Relaxed surfaces of TiNi4As2 (P42/mnm)

Miller indices refer to the conventional cell with roughly a = 6.9 Å, c = 3.7 Å. A slab's termination, or an adsorbate's site, needn't be the most stable one. Unless it was free, the lattice is the bulk crystal's, which may come from another functional.

A (101) slab (16 As, 32 Ni and 8 Ti atoms, net moment 2.1 μB), relaxed in r2SCAN with the first 20 atoms held:
56
Lattice="6.9162 0 0 0 7.846 0 0 0 27.2542" pbc="T T F"
As 1.96 1.771 11.541
As 1.498 5.694 11.541
Ni 5.838 1.003 11.953
Ni 4.536 4.926 11.953
Ni 2.38 3.821 12.545
Ni 1.078 7.744 12.545
As 5.418 3.053 12.956
As 4.956 6.976 12.956
Ni 0.627 2.275 13.373
Ni 2.831 6.198 13.373
Ti 3.458 1.325 13.882
Ti 0 5.248 13.882
Ni 6.289 0.375 14.39
Ni 4.085 4.298 14.39
As 1.96 3.521 14.807
As 1.498 7.444 14.807
Ni 5.838 2.753 15.218
Ni 4.536 6.676 15.218
Ni 1.078 1.647 15.81
Ni 2.38 5.57 15.81
As 1.545 0.133 7.858
As 1.913 4.053 7.857
Ti 0.032 2.209 8.032
Ti 3.424 6.132 8.031
Ni 3.818 0.646 8.177
Ni 6.557 4.57 8.183
Ni 4.524 3.173 8.681
Ni 5.85 7.095 8.68
Ni 2.248 2.17 9.218
Ni 1.212 6.096 9.217
As 5.342 1.251 9.72
As 5.029 5.176 9.721
Ni 0.663 0.536 10.085
Ni 2.791 4.456 10.084
Ti 3.374 7.43 10.649
Ti 0.077 3.504 10.651
Ni 4.062 2.559 11.118
Ni 6.312 6.48 11.119
As 4.774 0.855 16.149
As 5.529 4.802 16.225
Ti 3.577 3.032 16.804
Ti 6.807 7.096 16.849
Ni 2.72 0.021 16.883
Ni 0.76 4.061 16.918
Ni 6.267 1.923 17.49
Ni 3.953 5.737 17.693
Ni 1.623 2.171 18.253
Ni 1.516 6.136 18.351
Ni 4.856 0.12 18.509
Ni 5.634 4.044 18.482
As 2.573 4.211 18.89
Ni 0.341 0.277 19.132
Ni 3.925 2.332 19.126
As 2.646 0.289 19.208
As 6.112 6.127 19.298
As 6.126 2.159 19.804

A (101) slab (16 As, 32 Ni and 8 Ti atoms, net moment 3.3 μB), relaxed in r2SCAN:
56
Lattice="6.9162 0 0 0 7.846 0 0 0 27.7631" pbc="T T F"
As 1.464 6.316 7.827
As 1.897 2.31 8.078
Ti 0.021 0.553 8.153
Ni 6.205 5.549 8.602
Ni 3.597 5.759 8.584
Ni 6.682 2.996 8.74
Ni 4.699 1.623 8.936
Ni 2.528 0.258 9.149
Ni 1.541 4.501 9.224
As 4.67 3.86 9.375
As 5.049 7.315 9.531
Ni 0.669 6.761 10.113
Ni 2.804 2.612 10.182
Ti 6.872 1.668 10.738
Ni 6.291 4.678 10.927
Ti 3.35 5.699 10.964
Ni 4.055 0.774 11.199
As 1.431 3.91 11.533
As 1.945 0.042 11.578
Ni 4.541 3.193 11.838
Ni 5.802 7.054 11.827
Ni 1.018 5.958 12.541
Ni 2.35 2.081 12.58
As 5.403 1.288 12.955
As 5.051 5.158 12.952
Ni 0.612 0.479 13.416
Ni 2.825 4.47 13.365
Ti 0.01 3.491 13.862
Ti 3.468 7.43 13.901
Ni 4.07 2.595 14.347
Ni 6.284 6.451 14.398
As 1.945 1.786 14.808
As 1.593 5.763 14.811
Ni 5.808 0.994 15.183
Ni 4.476 4.962 15.222
Ni 2.343 3.867 15.936
Ni 1.083 7.728 15.925
As 5.404 3.033 16.185
As 4.889 7.01 16.23
Ni 0.597 2.3 16.564
Ti 6.808 5.222 16.799
Ni 2.833 6.243 16.836
Ti 3.414 1.406 17.025
Ni 6.262 0.463 17.581
Ni 4.127 4.159 17.65
As 1.591 3.605 18.232
As 1.212 7.061 18.388
Ni 4.999 6.419 18.539
Ni 5.986 2.816 18.615
Ni 1.241 1.451 18.827
Ni 3.224 0.079 19.023
Ni 0.139 5.162 19.179
Ni 2.747 5.372 19.161
Ti 3.479 2.522 19.61
As 5.355 0.764 19.685
As 4.923 4.605 19.937

A (111) slab (16 As, 32 Ni and 8 Ti atoms, net moment 2.1 μB), relaxed in r2SCAN with the first 21 atoms held:
56
Lattice="7.846 0 0 1.7494 7.6484 0 0 0 26.3199" pbc="T T F"
Ni 5.147 1.383 11.052
Ni 2.496 4.709 11.052
As 4.369 3.482 11.583
Ti 2.174 1.733 11.78
As 8.292 3.9 11.78
As 5.651 7.214 11.78
As 9.574 7.631 11.977
Ni 7.047 2.082 12.508
Ni 3.601 6.405 12.508
Ni 9.069 5.644 13.064
Ni 7.524 7.583 13.064
Ti 6.097 4.86 13.256
Ni 4.669 2.136 13.449
Ni 3.124 4.075 13.449
Ni 8.592 3.314 14.005
Ni 5.147 7.637 14.005
As 2.62 2.088 14.536
Ti 0.424 0.338 14.733
As 6.543 2.506 14.733
As 3.901 5.819 14.733
As 7.824 6.237 14.93
As 5.683 4.53 8.018
As 1.257 1.002 8.247
Ni 6.994 2.484 8.179
Ni 3.981 6.264 8.179
Ti 8.88 7.078 8.162
Ni 7.861 4.743 8.541
Ni 6.377 6.605 8.541
As 5.284 1.077 8.68
As 2.228 4.911 8.68
Ti 3.945 3.144 9.151
Ni 3.091 0.683 9.593
Ni 1.355 2.861 9.593
Ni 7.384 1.193 10.095
Ni 2.809 6.932 10.095
Ni 6.487 3.587 10.379
Ni 4.943 5.524 10.379
Ti 7.806 6.222 10.558
Ni 5.368 0.702 15.485
Ni 1.882 5.077 15.485
Ni 7.291 4.222 16.023
Ni 5.741 6.166 16.023
Ti 4.355 3.471 16.092
Ni 3.128 0.885 16.499
Ni 1.56 2.852 16.499
Ni 7.406 1.335 16.944
Ni 2.952 6.922 16.944
Ti 8.187 6.525 17.42
As 5.149 1.331 17.751
As 2.446 4.722 17.751
Ni 6.062 3.326 17.925
Ni 4.594 5.168 17.925
As 1.503 1.198 18.174
Ni 8.213 4.148 18.235
Ni 5.875 7.082 18.235
As 6.487 5.17 19.311

A (110) slab (12 As, 24 Ni and 6 Ti atoms, net moment 3.2 μB), relaxed in r2SCAN with the first 14 atoms held:
42
Lattice="3.7048 0 0 0 9.7809 0 0 0 28.1316" pbc="T T F"
Ti 1.852 0 12.24
As 1.852 2.772 12.24
Ti 0 4.89 12.24
As 1.852 7.009 12.24
Ni 0 2.126 13.48
Ni 0 7.655 13.48
As 0 0 14.359
Ni 1.852 3.651 14.367
Ni 1.852 6.13 14.367
Ni 1.852 1.24 15.005
As 0 4.89 15.012
Ni 1.852 8.541 15.005
Ni 0 2.764 15.891
Ni 0 7.017 15.891
As 1.852 2.124 7.152
As 1.852 7.657 7.152
Ti 0 0 7.72
Ti 1.852 4.89 7.749
Ni 0 2.786 8.425
Ni 0 6.995 8.425
Ni 1.852 1.241 9.38
Ni 1.852 8.54 9.38
As 0 4.89 9.562
Ni 1.852 3.61 10.053
Ni 1.852 6.171 10.053
As 0 0 10.247
Ni 0 2.168 10.971
Ni 0 7.613 10.971
Ti 1.852 4.89 16.992
Ti 0 0 17.123
As 1.852 2.2 17.18
As 1.852 7.581 17.18
Ni 0 3.499 18.246
Ni 0 6.281 18.246
Ni 1.852 1.244 19.213
Ni 1.852 8.537 19.213
Ni 1.852 3.669 19.718
Ni 1.852 6.112 19.718
As 0 0 19.978
Ni 0 2.287 20.422
As 0 4.89 20.416
Ni 0 7.494 20.422

A (221) slab (24 As, 48 Ni and 12 Ti atoms, net moment 1.9 μB), relaxed in r2SCAN with the first 30 atoms held:
84
Lattice="9.7809 0 0 4.8905 8.878 0 0 0 26.9448" pbc="T T F"
Ni 8.541 6.559 11.432
Ni 11.021 6.559 11.432
As 2.772 1.944 11.698
As 7.009 1.944 11.698
Ti 9.781 1.944 11.698
Ni 7.655 4.173 11.683
Ni 11.907 4.173 11.683
Ni 7.017 8.593 11.712
Ni 12.545 8.593 11.712
Ni 3.651 6.208 11.964
Ni 6.13 6.208 11.964
As 4.89 8.109 12.446
Ti 4.89 3.49 12.718
As 9.781 7.749 12.991
Ni 3.651 0.773 13.472
Ni 6.13 0.773 13.472
As 7.009 5.036 13.738
Ti 9.781 5.036 13.738
As 12.553 5.036 13.738
Ni 7.655 7.265 13.724
Ni 11.907 7.265 13.724
Ni 2.126 2.807 13.753
Ni 7.655 2.807 13.753
Ni 1.24 0.422 14.005
Ni 8.541 0.422 14.005
As 9.781 2.323 14.486
Ti 4.89 6.582 14.759
As 4.89 1.963 15.031
Ni 3.651 3.865 15.513
Ni 6.13 3.865 15.513
As 4.891 1.993 6.976
As 7.675 5.141 7.478
As 11.889 5.143 7.477
Ni 2.989 3.031 7.67
Ni 6.793 3.029 7.671
Ni 6.101 6.891 7.797
Ni 13.466 6.893 7.797
Ni 4.896 8.866 7.872
As 9.78 2.227 8.019
Ti 4.891 4.704 7.999
Ni 3.669 0.846 8.62
Ni 6.113 0.844 8.619
Ti 9.784 6.054 8.899
Ni 8.505 3.668 9.278
Ni 11.057 3.67 9.275
As 7.609 7.862 9.55
As 11.956 7.862 9.549
Ni 1.364 1.117 9.667
Ni 8.419 1.114 9.666
Ni 6.995 5.588 9.709
Ni 12.568 5.59 9.708
Ni 3.643 2.964 9.907
Ni 6.136 2.961 9.908
Ti 4.892 7.599 9.856
As 4.891 4.849 10.557
Ti 4.892 0.471 10.738
As 9.781 4.601 11.029
Ni 7.585 5.869 15.769
Ni 12.023 5.899 15.787
As 7.027 8.136 15.811
As 12.522 8.145 15.815
Ti 9.768 8.211 15.805
Ni 2.722 1.502 15.882
Ni 7.071 1.533 15.851
Ni 8.553 3.5 16.079
Ni 11.032 3.517 16.074
As 9.797 5.573 16.235
Ti 9.743 0.679 16.594
As 4.874 4.888 17.323
Ni 6.142 6.792 17.488
Ti 4.853 2.144 17.601
Ni 13.42 6.931 17.585
Ni 7.13 4.472 17.785
Ni 2.643 4.605 17.802
Ni 6.958 0.115 17.889
Ni 10.991 6.6 17.946
Ni 2.384 0.101 18.048
Ni 8.511 6.554 17.951
As 7.737 2.295 18.099
As 2.144 2.418 18.074
Ti 9.76 4.182 18.289
As 9.644 8.525 18.484
Ni 9.889 1.556 18.755
As 5.072 8.135 18.974

A (211) slab (20 As, 40 Ni and 10 Ti atoms, net moment 1.1 μB), relaxed in r2SCAN with the first 22 atoms held:
70
Lattice="7.846 0 0 -3.4988 9.5129 0 0 0 25.7983" pbc="T T F"
As 2.62 0.246 10.881
Ni 4.025 4.078 11.187
As 3.044 9.423 11.198
Ni 5.297 1.864 11.325
Ni 1.648 4.319 12.099
Ni 2.92 2.105 12.237
As 0.402 6.273 12.226
As 4.325 5.937 12.543
Ni -1.647 7.268 12.667
Ni 1.374 0.262 12.839
Ti -1.325 4.213 12.899
Ti 0.848 8.969 12.899
Ni 3.821 8.164 12.96
Ni 6.843 1.158 13.131
As 0.87 2.488 13.255
As 4.793 2.152 13.572
Ni 2.276 6.321 13.562
Ni 3.548 4.106 13.7
Ni -0.102 6.561 14.473
Ni 1.17 4.347 14.611
As -1.347 8.515 14.601
As 2.576 8.18 14.918
As 3.867 2.042 7.335
Ni 4.932 0.004 7.514
As -0.033 1.448 7.623
Ni 1.789 2.764 7.982
As 0.56 7.516 8.125
Ni 1.257 5.239 8.195
Ni 2.771 7.026 8.189
Ni -0.489 3.641 8.273
Ni -1.106 5.968 8.394
Ti -1.294 9.489 8.38
Ti 4.216 4.502 8.493
As 4.94 7.321 8.581
Ni 5.759 1.842 8.798
Ni 3.584 9.24 8.91
Ni 3.445 2.069 9.704
As 2.089 3.978 9.894
Ni 1.184 9.293 9.879
As 6.06 3.696 10.178
Ti 0.373 1.947 10.4
Ni 0.042 5.017 10.355
Ni -0.374 7.488 10.361
Ni 5.467 5.974 10.513
Ti 2.592 6.794 10.526
Ni -2.768 8.408 10.717
Ni 0.117 0.018 15.081
Ti 2.604 1.631 15.272
Ni -0.272 2.451 15.286
Ni 5.569 0.937 15.438
Ni 5.153 3.409 15.443
Ti 4.822 6.478 15.398
As -0.864 4.729 15.62
As 3.106 4.447 15.905
Ni 0.512 8.646 15.919
Ni 1.751 6.357 16.094
Ni -1.887 8.698 16.889
Ni -0.563 6.583 17
As 0.256 1.105 17.217
Ti 0.98 3.924 17.305
Ni 6.301 2.457 17.404
Ti 2.991 8.45 17.419
Ni 5.685 4.784 17.525
Ni 2.424 1.4 17.609
Ni 3.939 3.187 17.604
As 4.636 0.91 17.673
Ni 3.407 5.662 17.816
As 5.229 6.978 18.175
Ni 0.263 8.421 18.284
As 1.328 6.383 18.463

A (201) slab (20 As, 40 Ni and 10 Ti atoms, net moment 3.3 μB), relaxed in r2SCAN:
70
Lattice="6.9162 0 0 0 10.1359 0 0 0 27.028" pbc="T T F"
As 5.391 3.241 7.429
As 2.114 8.063 7.475
Ni 5.616 1.027 7.688
Ni 6.868 7.772 8.179
Ti 6.645 5.347 8.286
Ni 0.906 10.026 8.317
Ni 0.531 2.412 8.363
Ni 4.049 4.585 8.733
Ni 4.509 7.076 8.677
As 5.121 9.293 8.767
As 1.913 4.095 9.016
Ni 2.021 6.492 9.197
Ti 3.694 1.893 9.306
Ni 2.882 8.879 9.486
Ni 5.802 3.368 9.921
Ni 6.343 0.901 9.992
As 1.616 0.399 10.432
As 5.236 5.627 10.373
Ti 0.011 8.106 10.509
Ni 1.159 2.672 10.744
Ni 0.593 5.13 10.755
Ni 4.543 9.822 11.057
Ni 4.055 7.407 11.176
As 5.028 1.922 11.592
Ti 3.339 4.331 11.63
As 1.953 6.758 11.68
Ni 2.361 9.053 12.039
Ni 2.849 1.452 12.076
Ni 6.252 3.713 12.382
Ni 5.855 6.234 12.473
As 5.444 8.476 12.744
Ti 0.068 0.643 12.87
As 1.437 3.041 13.04
Ni 1.101 5.31 13.27
Ni 0.679 7.821 13.386
Ni 4.137 10.132 13.642
Ni 4.559 2.507 13.758
As 4.896 4.776 13.988
Ti 3.526 7.174 14.158
As 1.986 9.476 14.284
Ni 2.397 1.583 14.555
Ni 2.794 4.104 14.646
Ni 6.307 6.365 14.952
Ni 5.819 8.9 14.989
As 5.411 1.059 15.348
Ti 6.797 3.486 15.398
As 1.57 5.895 15.436
Ni 0.597 0.41 15.852
Ni 1.085 8.131 15.971
Ni 4.051 2.687 16.273
Ni 4.617 5.145 16.284
Ti 3.469 9.846 16.519
As 5.074 7.418 16.596
As 1.778 2.19 16.655
Ni 2.885 6.916 17.036
Ni 2.344 4.449 17.107
Ni 6.34 9.074 17.542
Ti 0.236 5.924 17.722
Ni 5.479 1.325 17.831
As 5.371 3.722 18.012
Ni 0.591 3.232 18.295
As 1.663 8.66 18.261
Ni 1.051 0.741 18.351
Ti 3.187 2.47 18.742
Ni 3.989 5.405 18.665
Ni 4.364 7.927 18.711
Ni 3.41 0.045 18.849
Ni 2.158 6.79 19.34
As 1.932 4.576 19.599
As 5.572 9.89 19.553
